Relaxed structures: Immm CsO(011) on I-42d CuInS2(110)

6 cells of CsO(011) on 3 of CuInS2(110), with [11-1] along [001]; the film is strained by +3.7% and −1.2% in the plane and −1.0% along its normal. The learned potential PET-MAD placed the film on the substrate, for up to three pairs of terminations. DFT then relaxed up to 6 Å on each side of the interface, with the rest of the substrate held and the rest of the film rigid, and the same atoms of each slab alone.

The interface (48 Cs, 36 Cu, 36 In, 48 O and 72 S atoms), relaxed in r2SCAN+rVV10:
240
Lattice="-9.0945 6.3681 0 -2.1414 -12.7362 0 0 0 56" pbc="T T F"
S -10.19 -2.599 7.183
S -3.413 -2.599 7.183
S -5.731 3.769 7.183
S -3.217 -11.893 7.307
S -5.534 -5.525 7.307
S -7.852 0.843 7.307
In -7.569 -6.739 7.915
In -9.886 -0.371 7.915
In -3.109 -0.371 7.915
Cu -2.995 -9.752 7.983
Cu -5.313 -3.384 7.983
Cu -7.631 2.984 7.983
Cu -6.86 -9.424 9.165
Cu -9.178 -3.056 9.165
Cu -2.401 -3.056 9.165
S -4.576 -8.82 9.252
In -11.169 -6.338 9.332
In -4.392 -6.338 9.332
S -6.894 -2.452 9.252
In -6.71 0.03 9.332
S -9.212 3.916 9.252
S -8.906 -5.392 9.472
S -2.13 -5.392 9.472
S -4.447 0.976 9.472
S -7.78 -8.672 11.157
S -10.098 -2.304 11.157
S -3.321 -2.304 11.157
In -3.325 -9.557 11.267
Cu -7.829 -6.369 11.267
In -5.642 -3.189 11.267
Cu -10.147 -0.001 11.267
Cu -3.37 -0.001 11.267
In -7.96 3.179 11.267
S -5.645 -5.664 11.392
S -7.963 0.704 11.392
S -1.186 0.704 11.392
S -9.049 -5.665 13.104
S -2.272 -5.665 13.104
S -4.59 0.704 13.104
Cu -4.459 -6.368 13.216
In -9.006 -3.184 13.216
In -2.229 -3.184 13.216
Cu -6.777 0 13.216
Cu 0 0 13.216
In -4.547 3.184 13.216
S -4.372 -8.664 13.329
S -6.69 -2.296 13.329
S -9.008 4.072 13.329
S -3.213 -11.848 15.047
S -5.531 -5.48 15.047
S -7.849 0.888 15.047
Cu -3.3 -9.552 15.16
In -7.847 -6.368 15.16
In -1.071 -6.368 15.16
Cu -5.618 -3.184 15.16
In -3.388 0 15.16
Cu -7.936 3.184 15.16
S -10.208 -2.481 15.273
S -3.431 -2.48 15.273
S -5.749 3.888 15.273
S -4.502 -8.849 16.991
S -6.819 -2.481 16.991
S -9.137 3.888 16.991
In -4.459 -6.368 17.103
Cu -9.006 -3.184 17.103
Cu -2.229 -3.184 17.103
In -6.777 0 17.103
In 0 0 17.103
Cu -4.547 3.184 17.103
S -8.919 -5.48 17.216
S -2.143 -5.48 17.216
S -4.46 0.888 17.216
S -7.761 -8.664 18.934
S -10.078 -2.296 18.934
S -3.302 -2.296 18.934
In -3.3 -9.552 19.047
Cu -7.847 -6.368 19.047
Cu -1.071 -6.368 19.047
In -5.618 -3.184 19.047
Cu -3.388 0 19.047
In -7.936 3.184 19.047
S -5.661 -5.665 19.16
S -7.978 0.704 19.16
S -1.202 0.704 19.16
S -9.049 -5.665 20.877
S -2.272 -5.665 20.877
S -4.59 0.704 20.877
Cu -4.459 -6.368 20.99
In -9.006 -3.184 20.99
In -2.229 -3.184 20.99
Cu -6.777 0 20.99
Cu 0 0 20.99
In -4.547 3.184 20.99
S -4.372 -8.664 21.103
S -6.69 -2.296 21.103
S -9.008 4.072 21.103
S -3.213 -11.848 22.821
S -5.531 -5.48 22.821
S -7.849 0.888 22.821
Cu -3.3 -9.552 22.934
In -7.847 -6.368 22.934
In -1.071 -6.368 22.934
Cu -5.618 -3.184 22.934
In -3.388 0 22.934
Cu -7.936 3.184 22.934
S -10.208 -2.481 23.047
S -3.431 -2.48 23.047
S -5.749 3.888 23.047
S -6.817 -2.497 24.748
S -4.467 -8.837 24.778
S -9.145 3.882 24.76
Cu -6.665 -9.508 24.915
In -4.492 -6.351 24.898
Cu -9.005 -3.189 24.886
Cu -2.256 -3.174 24.946
In -6.796 -0.032 24.871
In -0.007 -0.002 24.878
S -8.928 -5.486 25.009
S -2.157 -5.481 25.003
S -4.485 0.917 24.981
S -3.471 -2.155 26.616
S -7.744 -8.499 26.695
S -9.927 -2.258 26.741
In -3.084 -9.473 26.774
In -7.824 3.204 26.772
S -5.75 -5.653 26.933
In -5.771 -3.164 26.919
S -8.008 0.734 26.913
S -1.211 0.764 26.923
Cu -1.163 -6.35 26.959
Cu -3.479 0.169 26.952
Cu -8.068 -6.16 27.05
In -1.949 -3.526 27.904
In -4.159 2.773 28.013
Cu -4.157 -6.579 28.199
Cu -10.796 -6.496 28.177
Cu -6.444 -0.204 28.196
S -9.064 4.059 28.748
S -4.335 -8.732 28.827
S -2.258 -5.685 28.875
S -6.775 -2.295 28.936
S -4.524 0.615 28.945
S -8.957 -5.685 29.039
In -9.336 -3.099 29.23
Cs -2.965 -11.862 31.44
Cs -7.746 -8.545 31.599
Cs -6.806 -4.464 31.714
Cs -2.485 -7.52 31.805
Cs -1.691 -3.381 31.833
Cs -6.328 -0.206 31.827
O -5.489 -6.923 32.636
O -10.031 -3.709 32.591
O -4.249 1.684 32.587
O -8.626 4.804 32.607
O -4.699 -2.637 32.711
O -9.324 0.555 32.714
O -1.954 -9.928 33.601
O -6.497 -6.753 33.68
O -0.502 -1.352 33.676
O -5.128 1.845 33.725
O -1.197 -5.639 33.789
O -5.688 -2.476 33.765
Cs -4.929 -9.233 34.209
Cs -9.444 -6.006 34.223
Cs -3.434 -0.594 34.211
Cs -4.199 -4.975 34.31
Cs -8.748 -1.789 34.252
Cs -8.007 2.539 34.284
Cs -2.099 -9.96 36.701
Cs -6.647 -6.776 36.701
Cs -1.386 -5.714 36.701
Cs -5.933 -2.53 36.701
Cs -0.672 -1.469 36.701
Cs -5.219 1.715 36.701
O -5.146 -9.262 37.306
O -9.693 -6.078 37.306
O -4.432 -5.016 37.306
O -8.98 -1.832 37.306
O -3.719 -0.771 37.306
O -8.266 2.413 37.306
O -6.083 -9.093 38.475
O -10.63 -5.909 38.475
O -5.369 -4.847 38.475
O -9.916 -1.663 38.475
O -4.655 -0.602 38.475
O -9.203 2.582 38.475
Cs -3.866 -7.327 39.08
Cs -8.413 -4.144 39.08
Cs -3.152 -3.082 39.08
Cs -7.699 0.102 39.08
Cs -2.438 1.163 39.08
Cs -6.985 4.347 39.08
Cs -6.23 -9.066 41.51
Cs -10.777 -5.882 41.51
Cs -5.516 -4.82 41.51
Cs -10.063 -1.636 41.51
Cs -4.802 -0.575 41.51
Cs -9.349 2.609 41.51
O -4.016 -7.306 42.115
O -8.563 -4.122 42.115
O -3.302 -3.061 42.115
O -7.849 0.123 42.115
O -2.588 1.184 42.115
O -7.135 4.368 42.115
O -4.952 -7.137 43.284
O -9.499 -3.953 43.284
O -4.238 -2.892 43.284
O -8.786 0.292 43.284
O -3.525 1.353 43.284
O -8.072 4.537 43.284
Cs -3.449 -9.618 43.888
Cs -7.996 -6.434 43.888
Cs -2.735 -5.372 43.888
Cs -7.282 -2.188 43.888
Cs -2.021 -1.127 43.888
Cs -6.568 2.057 43.888
Cs -5.165 -7.139 46.332
Cs -9.712 -3.955 46.332
Cs -4.451 -2.893 46.332
Cs -8.998 0.291 46.332
Cs -3.737 1.352 46.332
Cs -8.284 4.536 46.332
O -3.609 -9.606 46.95
O -8.157 -6.422 46.95
O -2.896 -5.361 46.95
O -7.443 -2.177 46.95
O -2.182 -1.115 46.95
O -6.729 2.068 46.95
O -4.611 -9.434 48.064
O -9.158 -6.25 48.064
O -3.897 -5.189 48.064
O -8.444 -2.005 48.064
O -3.183 -0.944 48.064
O -7.73 2.24 48.064
Cs -3.166 -11.901 48.774
Cs -7.714 -8.717 48.774
Cs -2.453 -7.656 48.774
Cs -7 -4.472 48.774
Cs -1.739 -3.41 48.774
Cs -6.286 -0.226 48.774

The strained slab of Immm CsO(011) alone (48 Cs and 48 O atoms), relaxed in r2SCAN+rVV10:
96
Lattice="-9.0945 6.3681 0 -2.1414 -12.7362 0 0 0 30.24" pbc="T T F"
Cs -3.097 -11.854 6.69
Cs -7.657 -8.669 6.688
Cs -2.38 -7.609 6.691
Cs -6.942 -4.423 6.692
Cs -1.671 -3.364 6.692
Cs -6.229 -0.181 6.691
O -5.468 -6.894 7.363
O -10.002 -3.711 7.367
O -4.75 -2.649 7.367
O -9.289 0.535 7.368
O -4.04 1.597 7.363
O -8.579 4.781 7.366
O -1.923 -9.897 8.455
O -6.478 -6.714 8.456
O -1.209 -5.652 8.456
O -5.762 -2.468 8.458
O -0.498 -1.405 8.455
O -5.051 1.778 8.455
Cs -4.924 -9.194 9.103
Cs -9.466 -6.01 9.111
Cs -4.209 -4.95 9.105
Cs -8.75 -1.765 9.113
Cs -3.495 -0.7 9.106
Cs -8.037 2.482 9.111
Cs -2.106 -9.962 11.527
Cs -6.654 -6.778 11.527
Cs -1.393 -5.717 11.527
Cs -5.94 -2.533 11.527
Cs -0.679 -1.471 11.527
Cs -5.226 1.713 11.527
O -5.153 -9.264 12.133
O -9.7 -6.08 12.133
O -4.439 -5.019 12.133
O -8.986 -1.835 12.133
O -3.726 -0.774 12.133
O -8.273 2.411 12.133
O -6.09 -9.095 13.302
O -10.637 -5.911 13.302
O -5.376 -4.85 13.302
O -9.923 -1.666 13.302
O -4.662 -0.604 13.302
O -9.209 2.58 13.302
Cs -3.873 -7.33 13.906
Cs -8.42 -4.146 13.906
Cs -3.159 -3.085 13.906
Cs -7.706 0.099 13.906
Cs -2.445 1.161 13.906
Cs -6.992 4.345 13.906
Cs -6.237 -9.068 16.336
Cs -10.784 -5.884 16.336
Cs -5.523 -4.823 16.336
Cs -10.07 -1.639 16.336
Cs -4.809 -0.577 16.336
Cs -9.356 2.607 16.336
O -4.022 -7.309 16.941
O -8.57 -4.125 16.941
O -3.309 -3.064 16.941
O -7.856 0.12 16.941
O -2.595 1.182 16.941
O -7.142 4.366 16.941
O -4.959 -7.14 18.11
O -9.506 -3.956 18.11
O -4.245 -2.895 18.11
O -8.793 0.289 18.11
O -3.532 1.351 18.11
O -8.079 4.535 18.11
Cs -3.456 -9.62 18.715
Cs -8.003 -6.436 18.715
Cs -2.742 -5.375 18.715
Cs -7.289 -2.191 18.715
Cs -2.028 -1.129 18.715
Cs -6.575 2.055 18.715
Cs -5.172 -7.141 21.158
Cs -9.719 -3.957 21.158
Cs -4.458 -2.896 21.158
Cs -9.005 0.288 21.158
Cs -3.744 1.349 21.158
Cs -8.291 4.534 21.158
O -3.616 -9.609 21.776
O -8.163 -6.425 21.776
O -2.902 -5.363 21.776
O -7.45 -2.179 21.776
O -2.189 -1.118 21.776
O -6.736 2.066 21.776
O -4.618 -9.437 22.891
O -9.165 -6.253 22.891
O -3.904 -5.192 22.891
O -8.451 -2.008 22.891
O -3.19 -0.946 22.891
O -7.737 2.238 22.891
Cs -3.173 -11.904 23.6
Cs -7.721 -8.72 23.6
Cs -2.459 -7.659 23.6
Cs -7.007 -4.474 23.6
Cs -1.746 -3.413 23.6
Cs -6.293 -0.229 23.6
